Relaxed structures: Fm-3m BaF2(110) on P-4m2 Si3Ge(112) [diamond structure (110)]

3 cells of BaF2(110) on 2 of Si3Ge(112), with [1-1-2] along [11-1]; the film is strained by +2.9% and +2.6% in the plane and −2.3% along its normal. The learned potential PET-MAD placed the film on the substrate, for up to three pairs of terminations. DFT then relaxed up to 6 Å on each side of the interface, with the rest of the substrate held and the rest of the film rigid, and the same atoms of each slab alone.

The interface (27 Ba, 54 F, 24 Ge, 8 H and 72 Si atoms), relaxed in r2SCAN+rVV10:
185
Lattice="0 7.7543 0 -10.9406 0 0 0 0 56" pbc="T T F"
H -7.36 1.839 6.718
H -1.89 1.839 6.718
H -10.412 3.796 6.703
H -4.942 3.796 6.703
H -7.316 5.804 6.687
H -1.846 5.804 6.687
H -10.456 7.722 6.73
H -4.986 7.722 6.73
Si -8.218 1.865 7.944
Si -2.747 1.865 7.944
Si -9.533 3.798 7.911
Si -4.063 3.798 7.911
Ge -8.224 5.775 7.927
Ge -2.754 5.775 7.927
Si -9.588 7.719 7.946
Si -4.117 7.719 7.946
Si -6.826 1.853 9.831
Si -1.355 1.853 9.831
Ge -10.935 3.818 9.839
Ge -5.465 3.818 9.839
Si -6.844 5.774 9.866
Si -1.374 5.774 9.866
Si -5.474 7.686 9.858
Si -0.004 7.686 9.858
Ge -8.206 1.874 11.782
Ge -2.736 1.874 11.782
Si -9.575 3.836 11.806
Si -4.104 3.836 11.806
Si -8.204 5.747 11.787
Si -2.733 5.747 11.787
Si -9.567 7.663 11.763
Si -4.096 7.663 11.763
Si -6.838 1.885 13.739
Si -1.368 1.885 13.739
Si -5.47 3.805 13.719
Si 0 3.805 13.719
Si -6.838 5.724 13.7
Si -1.368 5.724 13.7
Ge -5.47 7.682 13.719
Ge 0 7.682 13.719
Si -9.573 3.794 15.639
Si -4.103 3.794 15.639
Si -8.205 1.875 15.658
Si -2.735 1.875 15.658
Ge -8.205 5.752 15.658
Ge -2.735 5.752 15.658
Si -9.573 7.71 15.677
Si -4.103 7.71 15.677
Si -6.838 1.865 17.577
Si -1.368 1.865 17.577
Ge -5.47 3.823 17.596
Ge 0 3.823 17.596
Si -6.838 5.781 17.616
Si -1.368 5.781 17.616
Si -5.47 7.7 17.596
Si 0 7.7 17.596
Ge -8.205 1.893 19.535
Ge -2.735 1.893 19.535
Si -8.205 5.77 19.535
Si -2.735 5.77 19.535
Si -9.573 7.69 19.516
Si -4.103 7.69 19.516
Si -9.573 3.851 19.554
Si -4.103 3.851 19.554
Si -6.838 1.922 21.493
Si -1.368 1.922 21.493
Si -5.47 3.841 21.474
Si 0 3.841 21.474
Si -6.838 5.76 21.454
Si -1.368 5.76 21.454
Ge -5.47 7.718 21.474
Ge 0 7.718 21.474
Si -8.205 1.911 23.412
Si -2.735 1.911 23.412
Si -9.573 3.831 23.393
Si -4.103 3.831 23.393
Ge -8.205 5.789 23.412
Ge -2.735 5.789 23.412
Si -9.573 7.746 23.431
Si -4.103 7.746 23.431
Si -6.843 1.891 25.322
Si -1.373 1.891 25.337
Ge -10.923 3.842 25.365
Ge -5.456 3.849 25.378
Si -6.81 5.822 25.358
Si -1.352 5.803 25.36
Si -10.934 7.727 25.378
Si -5.452 7.745 25.371
Ge -8.211 1.888 27.277
Ge -2.715 1.915 27.324
Si -9.533 3.882 27.311
Si -8.22 5.814 27.273
Si -2.782 5.815 27.264
Si -4.129 7.726 27.331
Si -4.099 3.871 27.359
Si -9.623 7.699 27.352
Si -0.999 5.867 28.74
Si -6.478 5.745 28.813
Si -6.674 1.86 29.066
Si -1.153 2.025 29.111
Si -10.755 3.949 29.314
Si -5.317 3.81 29.391
Ge -10.76 0.038 29.53
Ge -5.291 7.684 29.476
F -7.656 1.825 30.432
F -2.073 2.136 30.528
Ba -3.202 0.478 32.202
Ba -10.33 5.605 32.28
Ba -6.852 3.407 32.39
F -7.738 5.793 32.428
F -9.372 3.327 32.664
F -1.904 6.113 32.666
F -4.65 2.321 33.19
F -2.034 1.757 34.207
Ba -3.148 4.384 34.275
F -4.192 7.016 34.282
F -7.653 1.826 34.404
F -9.598 7.115 34.35
Ba -6.838 7.08 34.428
Ba -10.369 1.902 34.455
F -0.458 4.353 34.459
F -5.846 4.631 34.489
Ba -3.149 0.57 36.421
F -2.277 5.754 36.433
F -0.444 0.547 36.535
F -5.843 0.621 36.537
F -4.005 3.131 36.468
F -9.467 3.198 36.516
Ba -6.734 3.173 36.501
Ba -10.482 5.754 36.491
F -7.758 5.761 36.484
Ba -10.434 1.875 38.618
F -7.713 1.856 38.618
F -2.217 1.897 38.618
F -0.419 4.441 38.618
F -5.863 4.482 38.618
Ba -3.14 4.46 38.618
Ba -6.787 7.045 38.618
F -4.066 7.026 38.618
F -9.51 7.067 38.618
F -5.863 0.605 40.744
Ba -3.14 0.583 40.744
F -0.419 0.564 40.744
F -4.066 3.149 40.744
F -9.51 3.19 40.744
Ba -6.787 3.168 40.744
F -7.713 5.734 40.744
Ba -10.434 5.753 40.744
F -2.217 5.774 40.744
Ba -10.434 1.875 42.87
F -7.713 1.856 42.87
F -2.217 1.897 42.87
F -0.419 4.441 42.87
F -5.863 4.482 42.87
Ba -3.14 4.46 42.87
Ba -6.787 7.045 42.87
F -4.066 7.026 42.87
F -9.51 7.067 42.87
F -5.864 0.605 45.019
Ba -3.142 0.583 44.985
F -0.416 0.568 45.019
F -9.51 3.189 45.019
Ba -6.788 3.168 44.985
F -4.063 3.153 45.019
F -7.71 5.737 45.019
Ba -10.435 5.753 44.985
F -2.217 5.774 45.019
F -7.709 1.861 47.133
F -2.218 1.892 47.131
F -0.416 4.446 47.133
F -5.864 4.476 47.131
F -4.062 7.031 47.133
F -9.511 7.061 47.131
Ba -10.434 1.874 47.228
Ba -3.14 4.459 47.228
Ba -6.787 7.044 47.228
Ba -3.14 0.581 49.122
Ba -6.787 3.166 49.122
Ba -10.434 5.75 49.122
F -0.493 0.447 49.197
F -5.784 0.716 49.205
F -4.14 3.032 49.197
F -9.431 3.301 49.205
F -7.787 5.617 49.197
F -2.137 5.885 49.205

The strained slab of Fm-3m BaF2(110) alone (27 Ba and 54 F atoms), relaxed in r2SCAN+rVV10:
81
Lattice="0 7.7543 0 -10.9406 0 0 0 0 30.24" pbc="T T F"
F -0.53 0.463 6.685
F -5.839 0.69 6.668
F -4.185 3.028 6.692
F -9.45 3.323 6.693
F -7.802 5.647 6.675
F -2.164 5.892 6.689
Ba -3.189 0.568 6.756
Ba -6.817 3.173 6.751
Ba -10.448 5.775 6.755
Ba -10.469 1.888 8.66
F -7.742 1.864 8.745
F -2.251 1.895 8.742
F -5.894 4.482 8.745
Ba -3.167 4.46 8.661
F -0.445 4.452 8.742
F -9.54 7.075 8.749
Ba -6.819 7.05 8.663
F -4.098 7.026 8.752
F -5.891 0.612 10.859
Ba -3.17 0.589 10.891
F -0.45 0.57 10.856
F -9.542 3.196 10.859
Ba -6.818 3.175 10.89
F -4.094 3.154 10.859
F -7.745 5.737 10.86
Ba -10.466 5.76 10.891
F -2.246 5.779 10.857
Ba -10.464 1.882 13
F -7.742 1.863 13
F -2.246 1.904 13
F -0.449 4.448 13
F -5.893 4.489 13
Ba -3.17 4.467 13
F -4.096 7.033 13
F -9.54 7.073 13
Ba -6.817 7.051 13
F -5.893 0.611 15.126
Ba -3.17 0.59 15.126
F -0.449 0.571 15.126
F -9.54 3.196 15.126
Ba -6.817 3.174 15.126
F -4.096 3.155 15.126
F -7.742 5.74 15.126
Ba -10.464 5.759 15.126
F -2.246 5.781 15.126
Ba -10.464 1.882 17.251
F -7.742 1.863 17.252
F -2.246 1.904 17.252
F -0.449 4.448 17.252
F -5.893 4.489 17.252
Ba -3.17 4.467 17.251
F -4.096 7.033 17.252
F -9.54 7.073 17.252
Ba -6.817 7.051 17.251
F -5.893 0.611 19.401
Ba -3.171 0.59 19.366
F -0.446 0.574 19.401
F -9.54 3.196 19.401
Ba -6.818 3.175 19.366
F -4.093 3.159 19.401
F -7.74 5.744 19.401
Ba -10.465 5.759 19.366
F -2.246 5.781 19.401
F -7.739 1.868 21.515
F -2.247 1.898 21.513
F -5.894 4.483 21.513
F -0.445 4.452 21.515
F -4.092 7.037 21.515
F -9.541 7.068 21.513
Ba -10.464 1.881 21.61
Ba -3.17 4.466 21.61
Ba -6.817 7.051 21.61
Ba -3.17 0.588 23.504
Ba -6.817 3.172 23.504
Ba -10.464 5.757 23.504
F -0.523 0.454 23.579
F -5.814 0.722 23.587
F -4.17 3.038 23.579
F -9.46 3.307 23.587
F -7.817 5.623 23.579
F -2.167 5.892 23.587
